Relaxed structures from a DFT study of the gas-phase ligand exchange TiBr4 + SiH3N(CH3)2 → Ti(N(CH3)2)Br3 + SiH3Br

They can include metastable forms and fragments. Learned potentials proposed many of the starting structures.

The reactants' complex (4 Br, 2 C, 9 H, 1 N, 1 Si and 1 Ti atoms, singlet), relaxed in ωB97X-D3(BJ):
18
pbc="F F F"
Ti -0.862 -1.836 -0.302
Br -2.943 -0.88 0.226
Br -1.767 -3.939 -0.822
Br 0.44 -2.598 1.487
Br 0.156 -1.597 -2.424
C -0.106 0.69 1.504
H -1.152 0.574 1.818
H 0.524 0.059 2.141
H 0.196 1.741 1.634
N 0.033 0.286 0.077
C -0.637 1.325 -0.753
H -0.106 2.29 -0.666
H -0.649 1.016 -1.805
H -1.669 1.462 -0.407
Si 1.788 0.308 -0.362
H 2.424 -1.001 -0.143
H 2.393 1.317 0.547
H 1.936 0.784 -1.75
